Relaxed point defects in HfC (Fm-3m)

Each is one defect in a periodic cell, named by the atoms that it adds and removes. Nearby atoms may have rearranged, and its site needn't be the most stable one. Unless it was free, the lattice is the bulk crystal's, which may come from another functional.

Al in place of one Hf atom (AlC27Hf26), relaxed in r2SCAN:
54
Lattice="6.9609 0 -6.9609 -6.9609 -6.9609 0 0 6.9609 -6.9609" pbc="T T T"
Hf -2.301 0.003 -11.615
C 0.005 0.003 -11.612
Hf 0.004 2.308 -11.615
C 2.322 2.32 -11.603
C 4.649 4.647 -11.603
Hf -2.314 -2.316 -9.278
C 0.005 -2.318 -9.28
Hf 2.323 -2.316 -9.278
Hf -4.651 0.002 -9.265
C -2.316 0.003 -9.28
Hf 0.005 0.003 -9.289
C 2.325 0.003 -9.28
Hf -2.314 2.321 -9.278
C 0.005 2.323 -9.28
Hf 2.324 2.322 -9.278
C 4.649 2.319 -9.276
C 2.322 4.647 -9.276
Hf 0.004 4.658 -9.264
Hf -2.301 -4.653 -6.959
C 0.005 -4.65 -6.959
Hf -4.651 -2.303 -6.959
C -2.316 -2.318 -6.959
Hf 0.005 -2.328 -6.959
C 2.325 -2.318 -6.959
Al -6.956 0.003 -6.959
C -4.648 0.003 -6.959
Hf -2.326 0.003 -6.959
C 0.005 0.003 -6.959
Hf 2.335 0.003 -6.959
C 4.658 0.003 -6.959
Hf -4.651 2.308 -6.959
C -2.316 2.323 -6.959
Hf 0.005 2.333 -6.959
C 2.325 2.323 -6.959
Hf -2.301 4.658 -6.959
C 0.005 4.656 -6.959
Hf -6.956 -2.303 -4.654
Hf -4.651 0.003 -4.654
Hf -4.637 -4.639 -4.64
C -2.312 -4.641 -4.642
C -4.639 -2.314 -4.642
Hf -2.314 -2.316 -4.64
C 0.005 -2.318 -4.638
Hf 2.324 -2.316 -4.64
C -2.316 0.003 -4.638
Hf 0.005 0.003 -4.629
C 2.325 0.003 -4.638
Hf -2.314 2.322 -4.64
C 0.005 2.323 -4.638
Hf -6.956 -4.653 -2.304
C -4.639 -4.641 -2.315
C -2.312 -2.314 -2.315
Hf -2.301 0.002 -2.304
C 0.005 0.003 -2.306

One Hf vacancy (C27Hf26), relaxed in r2SCAN:
53
Lattice="6.9609 0 -6.9609 -6.9609 -6.9609 0 0 6.9609 -6.9609" pbc="T T T"
C 2.313 2.313 -11.609
C 4.648 4.648 -11.609
C 0 0 -11.494
Hf -2.319 -2.319 -9.28
C 0 -2.319 -9.28
Hf 2.319 -2.319 -9.28
C -2.319 0 -9.28
Hf 0 0 -9.288
C 2.319 0 -9.28
Hf -2.319 2.319 -9.28
C 0 2.319 -9.28
Hf 2.319 2.319 -9.28
C 4.648 2.313 -9.274
C 2.313 4.648 -9.274
C 0 -4.533 -6.961
C -2.319 -2.319 -6.961
Hf 0 -2.328 -6.961
C 2.319 -2.319 -6.961
C -4.533 0 -6.961
Hf -2.328 0 -6.961
C 0 0 -6.961
Hf 2.328 0 -6.961
C 4.533 0 -6.961
C -2.319 2.319 -6.961
Hf 0 2.328 -6.961
C 2.319 2.319 -6.961
Hf 4.666 2.295 -6.961
C 0 4.533 -6.961
Hf 2.295 4.666 -6.961
Hf 0 -4.666 -4.666
Hf -4.666 0 -4.666
Hf 4.666 0 -4.666
Hf 0 4.666 -4.666
C -2.313 -4.648 -4.648
C -4.648 -2.313 -4.648
Hf -2.319 -2.319 -4.642
C 0 -2.319 -4.642
Hf 2.319 -2.319 -4.642
C -2.319 0 -4.642
Hf 0 0 -4.633
C 2.319 0 -4.642
Hf -2.319 2.319 -4.642
C 0 2.319 -4.642
Hf 2.319 2.319 -4.642
C 0 0 -2.427
C -4.648 -4.648 -2.313
C -2.313 -2.313 -2.313
Hf 0 -2.295 -2.295
Hf -2.295 0 -2.295
Hf 2.295 0 -2.295
Hf 0 2.295 -2.295
Hf -4.666 -4.666 0
Hf -2.295 -2.295 0

One C vacancy (C26Hf27), relaxed in r2SCAN:
53
Lattice="6.9609 0 -6.9609 -6.9609 -6.9609 0 0 6.9609 -6.9609" pbc="T T T"
Hf 0.003 0.003 -13.919
Hf 4.637 4.637 -13.919
C 0.01 0.01 -11.602
C 4.631 4.631 -11.602
C 0.001 -2.322 -9.283
C -2.322 0.001 -9.283
Hf 0.003 0.003 -9.284
C 2.32 0.01 -9.291
Hf 4.637 0.003 -9.284
C 0.01 2.32 -9.291
C 4.631 2.32 -9.291
Hf 0.003 4.637 -9.284
C 2.32 4.631 -9.291
Hf 4.637 4.637 -9.284
Hf 2.32 2.32 -9.195
C 0.01 -4.641 -6.951
C -2.322 -2.322 -6.96
Hf 0.003 -2.324 -6.958
C 2.32 -2.33 -6.951
C -4.641 0.01 -6.951
Hf -2.324 0.003 -6.958
C 0.001 0.001 -6.96
Hf 2.32 0 -6.961
C 4.639 0.001 -6.96
C -2.33 2.32 -6.951
Hf 0 2.32 -6.961
C 2.32 2.32 -6.98
Hf 4.641 2.32 -6.961
C 0.001 4.639 -6.96
Hf 2.32 4.641 -6.961
C -2.301 -4.641 -4.641
Hf -0.086 -4.641 -4.641
C -4.641 -2.301 -4.641
Hf -2.32 -2.32 -4.641
C 0.01 -2.33 -4.641
Hf 2.32 -2.234 -4.641
Hf -4.641 -0.086 -4.641
C -2.33 0.01 -4.641
Hf 0 0 -4.641
C 2.32 -0.019 -4.641
Hf 4.641 0 -4.641
Hf -2.234 2.32 -4.641
C -0.019 2.32 -4.641
Hf 2.32 2.32 -4.641
Hf 0 4.641 -4.641
C -4.641 -4.641 -2.301
Hf -2.32 -4.641 -2.32
Hf -4.641 -2.32 -2.32
C -2.322 -2.322 -2.322
C 0.001 0.001 -2.322
Hf 2.32 0 -2.32
Hf 0 2.32 -2.32
Hf -4.641 -4.641 -0.086
